Relaxed structures from a DFT study of Ti at the Σ7 (111) twist grain boundary in fcc Cu

They can include metastable forms and reference structures, such as a clean host or a free molecule. Learned potentials proposed many of the starting structures, and made any amorphous part.

A periodic cell (Cu272Ti), relaxed in r2SCAN with the first 42 atoms held:
273
Lattice="10.0342 5.7932 0 -10.0342 5.7932 0 0.9193 1.8469 27.0566" pbc="T T T"
Cu -2.649 2.04 0.041
Cu -4.966 2.892 0.038
Cu 1.723 2.892 0.038
Cu -0.711 3.716 0.015
Cu 5.978 3.716 0.015
Cu -7.898 6.226 0.034
Cu -1.209 6.226 0.034
Cu 5.481 6.226 0.034
Cu -5.994 7.833 0.041
Cu 0.696 7.833 0.041
Cu -1.621 8.685 0.038
Cu 2.634 9.509 0.015
Cu -0.296 1.278 0.087
Cu -3.052 4.601 0.088
Cu 3.637 4.601 0.088
Cu -5.489 5.315 0.107
Cu 1.201 5.315 0.107
Cu 7.89 5.315 0.107
Cu -3.64 7.071 0.087
Cu 3.049 7.071 0.087
Cu 0.293 10.394 0.088
Cu 1.228 2.668 24.914
Cu -2.705 5.989 24.91
Cu 3.984 5.988 24.91
Cu -4.551 7.746 24.891
Cu 2.138 7.746 24.891
Cu 8.828 7.746 24.891
Cu -2.117 8.461 24.914
Cu 4.572 8.461 24.914
Cu 0.64 11.782 24.91
Cu 3.565 3.552 24.982
Cu -0.69 4.374 24.962
Cu -5.063 5.232 24.956
Cu 1.626 5.232 24.956
Cu -6.964 6.836 24.963
Cu -0.274 6.836 24.963
Cu 6.415 6.836 24.963
Cu 0.22 9.345 24.982
Cu 6.91 9.345 24.982
Cu -4.034 10.167 24.962
Cu 2.655 10.167 24.962
Cu -1.718 11.024 24.956
Cu 2.636 1.786 2.119
Cu 0.254 2.632 2.108
Cu -2.136 3.435 2.107
Cu 4.554 3.434 2.108
Cu -4.519 4.265 2.134
Cu 2.171 4.264 2.134
Cu -6.937 5.096 2.114
Cu -0.247 5.097 2.114
Cu 6.441 5.096 2.114
Cu -9.312 5.941 2.127
Cu -2.623 5.942 2.128
Cu 4.066 5.942 2.128
Cu -5.019 6.75 2.131
Cu 1.671 6.749 2.132
Cu 8.359 6.75 2.13
Cu -0.71 7.579 2.119
Cu 5.98 7.58 2.12
Cu -3.091 8.424 2.11
Cu 3.598 8.424 2.11
Cu 1.208 9.227 2.108
Cu -1.174 10.057 2.134
Cu 1.204 1.512 4.176
Cu -1.181 2.338 4.173
Cu -3.57 3.162 4.183
Cu 3.122 3.161 4.183
Cu -5.963 3.994 4.181
Cu 0.727 3.996 4.181
Cu -1.666 4.818 4.177
Cu 5.024 4.818 4.179
Cu -4.052 5.648 4.188
Cu 2.638 5.647 4.188
Cu 9.326 5.649 4.183
Cu -6.444 6.472 4.182
Cu 0.246 6.472 4.183
Cu 6.934 6.472 4.183
Cu -2.141 7.306 4.182
Cu 4.549 7.307 4.181
Cu -4.526 8.13 4.18
Cu 2.162 8.13 4.178
Cu -0.226 8.953 4.183
Cu -2.619 9.787 4.18
Cu 1.679 10.61 4.178
Cu -0.228 1.232 6.24
Cu -2.613 2.059 6.236
Cu 1.683 2.882 6.235
Cu -0.707 3.714 6.24
Cu -3.095 4.541 6.245
Cu 3.594 4.539 6.246
Cu -5.483 5.368 6.246
Cu 1.206 5.369 6.247
Cu 7.893 5.368 6.245
Cu -7.874 6.194 6.24
Cu -1.184 6.196 6.241
Cu 5.503 6.196 6.242
Cu -3.573 7.025 6.247
Cu 3.117 7.025 6.244
Cu -5.96 7.848 6.246
Cu 0.729 7.849 6.245
Cu -1.664 8.677 6.244
Cu 5.027 8.679 6.243
Cu -4.053 9.506 6.243
Cu 2.637 9.507 6.241
Cu 0.245 10.334 6.235
Cu 0.248 2.61 8.301
Cu -2.139 3.436 8.306
Cu 4.546 3.432 8.311
Cu 2.159 4.25 8.296
Cu -4.526 4.256 8.308
Cu -6.913 5.089 8.305
Cu -0.223 5.094 8.305
Cu 6.46 5.091 8.306
Cu -2.615 5.919 8.302
Cu 4.071 5.917 8.302
Cu -5.001 6.743 8.312
Cu 1.687 6.747 8.311
Cu 8.377 6.748 8.301
Cu -7.394 7.566 8.303
Cu -0.704 7.571 8.308
Cu 5.992 7.572 8.293
Cu -3.102 8.403 8.308
Cu 3.592 8.403 8.305
Cu 1.198 9.234 8.296
Cu -1.188 10.051 8.304
Cu 0.725 11.71 8.293
Cu 1.194 1.504 10.349
Cu 1.687 10.617 10.347
Cu -1.186 2.336 10.373
Cu -3.568 3.142 10.374
Cu 3.107 3.132 10.373
Cu 0.727 3.98 10.365
Cu -1.647 4.815 10.357
Cu 5.031 4.815 10.365
Cu -4.043 5.62 10.361
Cu 2.641 5.618 10.364
Cu -6.422 6.462 10.376
Cu 0.272 6.469 10.379
Cu 6.969 6.47 10.361
Cu -2.148 7.301 10.356
Cu 4.549 7.301 10.357
Cu -4.537 8.129 10.383
Cu 2.151 8.137 10.377
Cu -0.24 8.942 10.374
Cu -2.621 9.78 10.373
Cu 4.075 9.775 10.373
Cu -0.704 11.418 10.353
Cu -0.701 3.696 12.447
Cu 3.642 4.443 12.413
Cu -3.011 4.511 12.411
Cu -1.183 6.25 12.387
Cu 5.564 6.214 12.369
Cu -7.872 6.275 12.386
Cu -3.612 6.962 12.4
Cu 9.764 6.963 12.395
Cu 5.029 8.693 12.446
Cu 2.662 9.577 12.432
Cu 0.318 10.3 12.403
Cu 1.63 2.884 12.451
Cu -5.448 5.336 12.464
Cu 1.178 5.315 12.459
Cu 7.947 5.325 12.459
Ti 3.075 6.975 12.54
Cu -5.954 7.818 12.476
Cu 7.417 7.842 12.475
Cu 0.679 7.874 12.468
Cu -1.735 8.675 12.457
Cu -4.036 9.517 12.455
Cu 0.258 1.634 14.642
Cu 2.623 2.392 14.595
Cu -1.755 3.25 14.589
Cu 0.676 4.065 14.574
Cu -3.674 4.951 14.632
Cu 3.012 4.968 14.639
Cu -5.517 6.576 14.595
Cu 1.172 6.575 14.591
Cu 7.863 6.573 14.586
Cu -3.087 7.436 14.642
Cu -0.721 8.188 14.601
Cu 5.966 8.173 14.605
Cu -5.1 9.046 14.588
Cu 1.623 9.021 14.574
Cu -2.666 9.874 14.568
Cu 4.026 9.855 14.562
Cu -0.319 10.739 14.633
Cu -1.245 5.673 14.663
Cu 5.419 5.688 14.654
Cu 2.103 11.46 14.656
Cu 3.621 7.448 14.828
Cu -0.277 2.991 16.671
Cu 2.11 3.791 16.672
Cu -2.2 4.623 16.691
Cu 4.493 4.627 16.698
Cu -6.468 5.465 16.67
Cu 0.214 5.453 16.68
Cu 6.912 5.456 16.667
Cu -4.09 6.302 16.683
Cu 2.588 6.29 16.729
Cu 9.29 6.3 16.682
Cu -8.385 7.112 16.687
Cu -1.693 7.111 16.686
Cu -6.004 7.947 16.676
Cu 0.688 7.941 16.678
Cu 7.383 7.939 16.679
Cu -3.624 8.789 16.664
Cu 3.058 8.815 16.733
Cu -1.23 9.589 16.663
Cu 5.453 9.586 16.667
Cu 1.147 10.422 16.687
Cu 5.025 7.104 16.758
Cu 1.162 2.705 18.745
Cu -3.139 3.528 18.749
Cu -0.75 4.359 18.749
Cu 5.948 4.364 18.744
Cu -5.043 5.191 18.743
Cu -2.657 6.015 18.747
Cu -6.954 6.847 18.744
Cu -0.265 6.841 18.747
Cu -4.568 7.678 18.739
Cu 8.814 7.675 18.744
Cu -2.181 8.5 18.735
Cu 0.209 9.325 18.746
Cu -1.692 10.979 18.739
Cu 0.688 11.813 18.749
Cu 3.55 3.532 18.75
Cu 1.641 5.182 18.755
Cu 4.033 6.013 18.771
Cu 6.441 6.837 18.768
Cu 2.118 7.676 18.763
Cu 4.51 8.503 18.762
Cu 2.595 10.172 18.763
Cu -1.702 3.257 20.815
Cu 0.69 4.091 20.812
Cu -3.609 4.916 20.815
Cu 3.079 4.914 20.823
Cu -1.223 5.738 20.811
Cu 5.469 5.738 20.819
Cu -5.524 6.576 20.808
Cu 1.162 6.573 20.816
Cu 7.861 6.571 20.815
Cu -3.134 7.4 20.801
Cu 3.556 7.399 20.819
Cu 10.245 7.399 20.808
Cu -7.438 8.229 20.814
Cu -0.748 8.227 20.81
Cu 5.943 8.226 20.82
Cu -5.044 9.053 20.81
Cu 1.644 9.053 20.819
Cu -2.649 9.885 20.807
Cu 4.038 9.888 20.814
Cu -0.261 10.708 20.814
Cu 2.123 11.539 20.817
Cu -0.249 2.996 22.864
Cu 2.132 3.826 22.89
Cu -2.166 4.63 22.886
Cu 4.523 4.628 22.888
Cu 0.213 5.474 22.878
Cu 6.905 5.474 22.878
Cu -4.093 6.305 22.863
Cu 2.594 6.304 22.869
Cu -8.388 7.115 22.869
Cu -1.699 7.113 22.866
Cu 4.992 7.112 22.873
Cu -6.011 7.959 22.881
Cu 0.676 7.958 22.883
Cu 7.368 7.956 22.884
Cu -3.593 8.789 22.86
Cu 3.096 8.791 22.867
Cu -1.211 9.619 22.887
Cu 5.478 9.62 22.89
Cu 1.179 10.424 22.887
Cu 3.561 11.27 22.878
Cu -0.747 12.096 22.867

A periodic cell (Cu272Ti), relaxed in r2SCAN with the first 42 atoms held:
273
Lattice="10.0342 5.7932 0 -10.0342 5.7932 0 0.9193 1.8469 27.0566" pbc="T T T"
Cu -2.649 2.04 0.041
Cu -4.966 2.892 0.038
Cu 1.723 2.892 0.038
Cu -0.711 3.716 0.015
Cu 5.978 3.716 0.015
Cu -7.898 6.226 0.034
Cu -1.209 6.226 0.034
Cu 5.481 6.226 0.034
Cu -5.994 7.833 0.041
Cu 0.696 7.833 0.041
Cu -1.621 8.685 0.038
Cu 2.634 9.509 0.015
Cu -0.296 1.278 0.087
Cu -3.052 4.601 0.088
Cu 3.637 4.601 0.088
Cu -5.489 5.315 0.107
Cu 1.201 5.315 0.107
Cu 7.89 5.315 0.107
Cu -3.64 7.071 0.087
Cu 3.049 7.071 0.087
Cu 0.293 10.394 0.088
Cu 1.228 2.668 24.914
Cu -2.705 5.989 24.91
Cu 3.984 5.988 24.91
Cu -4.551 7.746 24.891
Cu 2.138 7.746 24.891
Cu 8.828 7.746 24.891
Cu -2.117 8.461 24.914
Cu 4.572 8.461 24.914
Cu 0.64 11.782 24.91
Cu 3.565 3.552 24.982
Cu -0.69 4.374 24.962
Cu -5.063 5.232 24.956
Cu 1.626 5.232 24.956
Cu -6.964 6.836 24.963
Cu -0.274 6.836 24.963
Cu 6.415 6.836 24.963
Cu 0.22 9.345 24.982
Cu 6.91 9.345 24.982
Cu -4.034 10.167 24.962
Cu 2.655 10.167 24.962
Cu -1.718 11.024 24.956
Cu 2.633 1.786 2.119
Cu 0.25 2.63 2.11
Cu -2.138 3.433 2.106
Cu 4.552 3.434 2.109
Cu -4.521 4.265 2.133
Cu 2.169 4.264 2.134
Cu -6.939 5.097 2.112
Cu -0.25 5.095 2.115
Cu 6.439 5.096 2.115
Cu -9.315 5.942 2.128
Cu -2.625 5.941 2.128
Cu 4.064 5.941 2.131
Cu 1.668 6.748 2.132
Cu 8.357 6.749 2.132
Cu -5.021 6.75 2.132
Cu -0.711 7.577 2.118
Cu 5.977 7.578 2.118
Cu -3.093 8.423 2.11
Cu 3.596 8.424 2.11
Cu 1.207 9.226 2.107
Cu -1.177 10.057 2.132
Cu 1.199 1.514 4.18
Cu -1.188 2.337 4.178
Cu -3.575 3.16 4.181
Cu 3.116 3.16 4.185
Cu -5.968 3.996 4.179
Cu 0.722 3.992 4.182
Cu -1.671 4.815 4.178
Cu 5.019 4.817 4.182
Cu -4.054 5.648 4.185
Cu 2.633 5.645 4.19
Cu 9.322 5.647 4.184
Cu -6.448 6.473 4.183
Cu 0.242 6.469 4.183
Cu 6.928 6.472 4.183
Cu -2.144 7.305 4.181
Cu 4.544 7.306 4.183
Cu -4.53 8.131 4.181
Cu 2.159 8.129 4.178
Cu -0.23 8.952 4.177
Cu -2.624 9.787 4.18
Cu 1.675 10.611 4.174
Cu -0.237 1.231 6.238
Cu 1.676 2.884 6.247
Cu -0.715 3.711 6.244
Cu -3.104 4.538 6.243
Cu 3.585 4.538 6.25
Cu -5.485 5.37 6.242
Cu 1.199 5.365 6.249
Cu 7.886 5.368 6.242
Cu -7.881 6.196 6.237
Cu -1.192 6.188 6.239
Cu 5.496 6.195 6.245
Cu -3.577 7.024 6.246
Cu 3.109 7.023 6.246
Cu -5.967 7.85 6.248
Cu 0.72 7.846 6.24
Cu 7.407 7.85 6.244
Cu -1.67 8.676 6.239
Cu 5.019 8.68 6.241
Cu -4.059 9.506 6.248
Cu 2.631 9.507 6.238
Cu 0.241 10.331 6.233
Cu 0.235 2.607 8.305
Cu -2.152 3.434 8.308
Cu 4.538 3.432 8.317
Cu -4.535 4.257 8.309
Cu 2.151 4.253 8.314
Cu -6.909 5.095 8.287
Cu -0.234 5.085 8.31
Cu 6.454 5.091 8.307
Cu -2.627 5.911 8.303
Cu 4.061 5.915 8.306
Cu -5.008 6.747 8.315
Cu 1.676 6.742 8.311
Cu 8.361 6.749 8.302
Cu -7.402 7.567 8.309
Cu -0.719 7.554 8.292
Cu 5.969 7.573 8.305
Cu -3.107 8.4 8.309
Cu 3.58 8.403 8.307
Cu 1.194 9.223 8.292
Cu -1.197 10.048 8.292
Cu 0.717 11.711 8.284
Cu -0.253 8.906 10.324
Cu 1.712 10.614 10.298
Cu -0.722 11.423 10.327
Cu 1.182 1.504 10.353
Cu -1.201 2.338 10.381
Cu -3.588 3.141 10.382
Cu 3.099 3.137 10.389
Cu 0.716 3.978 10.377
Cu -1.663 4.812 10.365
Cu 5.028 4.813 10.366
Cu -4.056 5.623 10.368
Cu 2.632 5.621 10.366
Cu -6.432 6.469 10.384
Cu 0.256 6.46 10.381
Cu 6.937 6.472 10.368
Cu -2.163 7.295 10.363
Cu 4.523 7.3 10.359
Cu -4.543 8.128 10.388
Cu 2.14 8.131 10.384
Cu -2.627 9.777 10.372
Cu 4.07 9.78 10.372
Cu 0.32 10.265 12.244
Cu -3.045 4.496 12.416
Cu 3.644 4.487 12.414
Cu -7.909 6.231 12.394
Cu 5.491 6.245 12.386
Cu -1.195 6.251 12.393
Cu 9.742 6.944 12.407
Cu -3.623 6.969 12.41
Cu 3.055 6.963 12.41
Cu 2.656 9.528 12.445
Cu 1.62 2.873 12.458
Cu -0.692 3.724 12.458
Cu -5.475 5.342 12.467
Cu 1.212 5.338 12.458
Cu 7.895 5.342 12.455
Cu -5.979 7.839 12.483
Cu 0.712 7.855 12.488
Cu 7.397 7.854 12.476
Cu -1.692 8.695 12.468
Cu 4.966 8.67 12.456
Cu -4.037 9.515 12.451
Ti -0.31 10.741 14.516
Cu 0.259 1.689 14.644
Cu 2.626 2.397 14.599
Cu -1.746 3.245 14.594
Cu 0.702 4.105 14.573
Cu -3.653 4.955 14.647
Cu 3.037 4.956 14.641
Cu -5.47 6.592 14.595
Cu 1.204 6.584 14.589
Cu 7.826 6.601 14.592
Cu 3.637 7.417 14.646
Cu -0.713 8.132 14.618
Cu 5.958 8.218 14.606
Cu -5.11 9.041 14.588
Cu 1.649 9.031 14.592
Cu -2.698 9.843 14.579
Cu 4.041 9.873 14.574
Cu -1.23 5.646 14.664
Cu 5.458 5.672 14.663
Cu -3.068 7.42 14.653
Cu 2.174 11.501 14.682
Cu -0.27 3.005 16.679
Cu 2.12 3.8 16.668
Cu -2.185 4.63 16.702
Cu 4.507 4.625 16.695
Cu -6.446 5.459 16.69
Cu 0.233 5.467 16.674
Cu 6.927 5.459 16.671
Cu -4.082 6.301 16.697
Cu 2.613 6.306 16.689
Cu 9.297 6.311 16.69
Cu -8.381 7.113 16.69
Cu -1.691 7.104 16.705
Cu 5.01 7.113 16.695
Cu -5.997 7.941 16.68
Cu 0.699 7.947 16.676
Cu 7.385 7.949 16.686
Cu -3.618 8.781 16.678
Cu 3.088 8.788 16.675
Cu -1.227 9.581 16.676
Cu 5.471 9.593 16.678
Cu 1.171 10.419 16.696
Cu 1.171 2.71 18.742
Cu 3.557 3.532 18.747
Cu 5.954 4.363 18.745
Cu 1.657 5.193 18.742
Cu -6.95 6.844 18.749
Cu -0.255 6.847 18.749
Cu 6.435 6.841 18.749
Cu -4.563 7.677 18.749
Cu 2.132 7.679 18.744
Cu 4.519 8.5 18.746
Cu -1.688 10.982 18.744
Cu -3.128 3.532 18.754
Cu -0.735 4.369 18.75
Cu -5.033 5.188 18.753
Cu -2.65 6.017 18.76
Cu 4.044 6.015 18.751
Cu 8.818 7.685 18.758
Cu -2.178 8.494 18.758
Cu 0.216 9.326 18.75
Cu 2.616 10.156 18.76
Cu 0.696 11.811 18.752
Cu -1.694 3.264 20.821
Cu 0.701 4.094 20.809
Cu -3.602 4.915 20.819
Cu 3.087 4.916 20.813
Cu -1.215 5.741 20.815
Cu 5.474 5.74 20.814
Cu -5.52 6.574 20.812
Cu 1.171 6.574 20.81
Cu 7.861 6.574 20.81
Cu -3.131 7.398 20.816
Cu 3.562 7.398 20.805
Cu 10.252 7.4 20.806
Cu -7.431 8.228 20.815
Cu -0.742 8.229 20.816
Cu 5.948 8.228 20.816
Cu -5.041 9.054 20.813
Cu 1.65 9.053 20.814
Cu -2.645 9.887 20.81
Cu 4.048 9.884 20.819
Cu -0.258 10.709 20.817
Cu 2.128 11.533 20.814
Cu -0.244 2.997 22.862
Cu 2.137 3.827 22.889
Cu -2.163 4.632 22.89
Cu 4.525 4.631 22.886
Cu 0.218 5.475 22.878
Cu 6.908 5.475 22.878
Cu -4.093 6.303 22.868
Cu 2.598 6.304 22.864
Cu -8.385 7.114 22.868
Cu -1.695 7.114 22.869
Cu 4.994 7.113 22.869
Cu -6.009 7.958 22.883
Cu 0.681 7.958 22.882
Cu 7.371 7.957 22.882
Cu -3.591 8.791 22.863
Cu 3.098 8.789 22.862
Cu -1.209 9.62 22.89
Cu 5.482 9.62 22.893
Cu 1.181 10.423 22.887
Cu 3.561 11.268 22.878
Cu -0.746 12.098 22.865

A periodic cell (Cu272Ti), relaxed in r2SCAN with the first 42 atoms held:
273
Lattice="10.0342 5.7932 0 -10.0342 5.7932 0 0.9193 1.8469 27.0566" pbc="T T T"
Cu -2.649 2.04 0.041
Cu -4.966 2.892 0.038
Cu 1.723 2.892 0.038
Cu -0.711 3.716 0.015
Cu 5.978 3.716 0.015
Cu -7.898 6.226 0.034
Cu -1.209 6.226 0.034
Cu 5.481 6.226 0.034
Cu -5.994 7.833 0.041
Cu 0.696 7.833 0.041
Cu -1.621 8.685 0.038
Cu 2.634 9.509 0.015
Cu -0.296 1.278 0.087
Cu -3.052 4.601 0.088
Cu 3.637 4.601 0.088
Cu -5.489 5.315 0.107
Cu 1.201 5.315 0.107
Cu 7.89 5.315 0.107
Cu -3.64 7.071 0.087
Cu 3.049 7.071 0.087
Cu 0.293 10.394 0.088
Cu 1.228 2.668 24.914
Cu -2.705 5.989 24.91
Cu 3.984 5.988 24.91
Cu -4.551 7.746 24.891
Cu 2.138 7.746 24.891
Cu 8.828 7.746 24.891
Cu -2.117 8.461 24.914
Cu 4.572 8.461 24.914
Cu 0.64 11.782 24.91
Cu 3.565 3.552 24.982
Cu -0.69 4.374 24.962
Cu -5.063 5.232 24.956
Cu 1.626 5.232 24.956
Cu -6.964 6.836 24.963
Cu -0.274 6.836 24.963
Cu 6.415 6.836 24.963
Cu 0.22 9.345 24.982
Cu 6.91 9.345 24.982
Cu -4.034 10.167 24.962
Cu 2.655 10.167 24.962
Cu -1.718 11.024 24.956
Cu 2.633 1.783 2.119
Cu 0.251 2.628 2.111
Cu -2.138 3.431 2.107
Cu 4.551 3.432 2.108
Cu -4.521 4.262 2.133
Cu 2.169 4.261 2.133
Cu -6.939 5.094 2.114
Cu -0.249 5.092 2.112
Cu 6.44 5.094 2.113
Cu -9.314 5.939 2.129
Cu -2.626 5.94 2.127
Cu 4.064 5.939 2.128
Cu -5.021 6.747 2.133
Cu 1.669 6.748 2.132
Cu 8.358 6.746 2.133
Cu -0.71 7.577 2.117
Cu 5.978 7.576 2.119
Cu -3.094 8.422 2.11
Cu 3.597 8.421 2.111
Cu 1.208 9.225 2.108
Cu -1.175 10.056 2.133
Cu 1.2 1.508 4.182
Cu -1.187 2.331 4.18
Cu -3.574 3.155 4.181
Cu 3.116 3.155 4.183
Cu -5.967 3.99 4.181
Cu 0.723 3.988 4.181
Cu -1.671 4.814 4.173
Cu 5.019 4.814 4.178
Cu -4.056 5.642 4.188
Cu 2.634 5.642 4.186
Cu 9.324 5.642 4.188
Cu -6.448 6.467 4.183
Cu 0.241 6.465 4.178
Cu 6.93 6.466 4.184
Cu -2.143 7.303 4.177
Cu 4.546 7.301 4.182
Cu -4.532 8.127 4.179
Cu 2.16 8.125 4.179
Cu -0.228 8.95 4.182
Cu -2.623 9.784 4.179
Cu 1.675 10.606 4.179
Cu -0.233 1.223 6.245
Cu 1.677 2.877 6.244
Cu -0.716 3.707 6.234
Cu -3.103 4.531 6.242
Cu 3.588 4.531 6.243
Cu -5.491 5.36 6.247
Cu 1.2 5.359 6.243
Cu 7.889 5.361 6.246
Cu -7.88 6.188 6.243
Cu -1.191 6.188 6.237
Cu 5.498 6.188 6.244
Cu -3.576 7.019 6.235
Cu 3.112 7.016 6.244
Cu -5.968 7.842 6.246
Cu 0.723 7.838 6.236
Cu 7.41 7.841 6.245
Cu -1.667 8.672 6.241
Cu 5.021 8.67 6.243
Cu -4.058 9.502 6.242
Cu 2.632 9.5 6.243
Cu 0.243 10.326 6.245
Cu 0.235 2.604 8.296
Cu -2.153 3.424 8.304
Cu 4.541 3.422 8.309
Cu -4.54 4.247 8.307
Cu 2.155 4.244 8.306
Cu -6.924 5.082 8.309
Cu -0.234 5.08 8.298
Cu 6.458 5.085 8.307
Cu -2.624 5.909 8.293
Cu 4.065 5.904 8.301
Cu -5.005 6.737 8.299
Cu 1.68 6.731 8.305
Cu 8.369 6.737 8.31
Cu -7.402 7.558 8.31
Cu -0.712 7.558 8.298
Cu 5.974 7.561 8.309
Cu -3.105 8.397 8.301
Cu 3.58 8.392 8.306
Cu 1.193 9.21 8.297
Cu -1.19 10.043 8.307
Cu 0.721 11.7 8.305
Cu -4.046 5.614 10.349
Cu -2.157 7.289 10.348
Cu 1.184 1.493 10.367
Cu -1.204 2.333 10.372
Cu -3.591 3.132 10.382
Cu 3.101 3.125 10.382
Cu 0.714 3.978 10.363
Cu -1.663 4.804 10.351
Cu 5.029 4.799 10.356
Cu 2.632 5.605 10.361
Cu -6.43 6.456 10.381
Cu 0.255 6.453 10.365
Cu 6.948 6.46 10.375
Cu 4.526 7.287 10.355
Cu -4.534 8.119 10.374
Cu 2.142 8.104 10.373
Cu -0.246 8.912 10.366
Cu -2.622 9.77 10.371
Cu 4.061 9.768 10.375
Cu 1.682 10.586 10.365
Cu -0.708 11.407 10.364
Cu 1.634 2.923 12.447
Cu -0.683 3.72 12.447
Cu -3.017 4.474 12.411
Cu 3.651 4.48 12.411
Cu -5.424 5.302 12.44
Cu -1.191 6.231 12.374
Cu 5.497 6.23 12.378
Cu -3.617 6.941 12.399
Cu 3.069 6.92 12.408
Cu 9.709 6.991 12.396
Cu 2.648 9.446 12.436
Cu 0.245 10.244 12.391
Cu 7.907 5.337 12.461
Cu 1.201 5.361 12.454
Cu 0.709 7.838 12.473
Cu 7.374 7.846 12.477
Cu -5.921 7.863 12.466
Cu -1.742 8.641 12.451
Cu 4.963 8.649 12.459
Cu -4.018 9.535 12.452
Ti -7.877 6.224 12.559
Cu 0.299 1.641 14.632
Cu 2.632 2.402 14.596
Cu -1.737 3.255 14.584
Cu 0.692 4.09 14.57
Cu -3.661 4.967 14.629
Cu 3.034 4.972 14.634
Cu -5.535 6.573 14.579
Cu 1.19 6.595 14.589
Cu 7.883 6.589 14.588
Cu -3.086 7.441 14.64
Cu 3.612 7.455 14.637
Cu -0.715 8.197 14.592
Cu 5.977 8.201 14.603
Cu -5.085 9.053 14.588
Cu 1.593 9.071 14.589
Cu -2.643 9.874 14.568
Cu 4.018 9.893 14.555
Cu -0.286 10.774 14.626
Cu -1.231 5.685 14.658
Cu 5.465 5.685 14.659
Cu 2.117 11.464 14.88
Cu -0.27 3.006 16.666
Cu 2.122 3.819 16.669
Cu -2.186 4.635 16.687
Cu 4.501 4.636 16.684
Cu -6.425 5.465 16.744
Cu 0.229 5.469 16.671
Cu 6.923 5.469 16.667
Cu -4.076 6.312 16.683
Cu 2.609 6.32 16.683
Cu 9.303 6.312 16.687
Cu -8.382 7.148 16.746
Cu -1.689 7.121 16.686
Cu 5.001 7.124 16.686
Cu 0.69 7.945 16.677
Cu 7.391 7.948 16.674
Cu -5.995 7.95 16.678
Cu -3.617 8.795 16.665
Cu 3.073 8.805 16.669
Cu -1.229 9.598 16.659
Cu 5.47 9.598 16.661
Cu 1.13 10.4 16.772
Cu -3.127 3.534 18.744
Cu 3.557 3.54 18.745
Cu -0.738 4.374 18.745
Cu 5.951 4.371 18.738
Cu 1.654 5.206 18.744
Cu -2.645 6.022 18.75
Cu 4.04 6.026 18.744
Cu -0.261 6.848 18.747
Cu 6.433 6.85 18.741
Cu -4.562 7.681 18.742
Cu 2.127 7.686 18.744
Cu 8.821 7.684 18.743
Cu -2.18 8.505 18.738
Cu 4.517 8.509 18.74
Cu -1.689 10.987 18.74
Cu 1.168 2.73 18.756
Cu -5.017 5.193 18.763
Cu -6.945 6.854 18.77
Cu 0.199 9.316 18.774
Cu 2.609 10.162 18.769
Cu 0.693 11.82 18.774
Cu -1.694 3.264 20.811
Cu 0.699 4.103 20.812
Cu -3.598 4.917 20.82
Cu 3.086 4.923 20.812
Cu -1.217 5.745 20.814
Cu 5.473 5.746 20.808
Cu -5.519 6.579 20.817
Cu 1.168 6.583 20.811
Cu 7.859 6.579 20.805
Cu -3.131 7.402 20.804
Cu 3.561 7.405 20.803
Cu 10.25 7.407 20.813
Cu -7.433 8.236 20.821
Cu -0.751 8.228 20.822
Cu 5.948 8.231 20.812
Cu -5.041 9.058 20.807
Cu 1.648 9.057 20.82
Cu -2.648 9.89 20.806
Cu 4.046 9.89 20.816
Cu -0.262 10.713 20.823
Cu 2.128 11.538 20.828
Cu -0.246 3.001 22.864
Cu 2.136 3.832 22.89
Cu -2.162 4.631 22.887
Cu 4.526 4.633 22.883
Cu 0.217 5.479 22.879
Cu 6.906 5.478 22.875
Cu -4.09 6.306 22.865
Cu 2.598 6.308 22.862
Cu -8.385 7.117 22.873
Cu -1.699 7.114 22.871
Cu 4.994 7.115 22.867
Cu -6.008 7.961 22.884
Cu 0.678 7.96 22.884
Cu 7.371 7.959 22.881
Cu -3.592 8.792 22.86
Cu 3.099 8.791 22.864
Cu -1.211 9.622 22.89
Cu 5.482 9.621 22.89
Cu 1.18 10.425 22.892
Cu 3.563 11.27 22.883
Cu -0.748 12.101 22.865
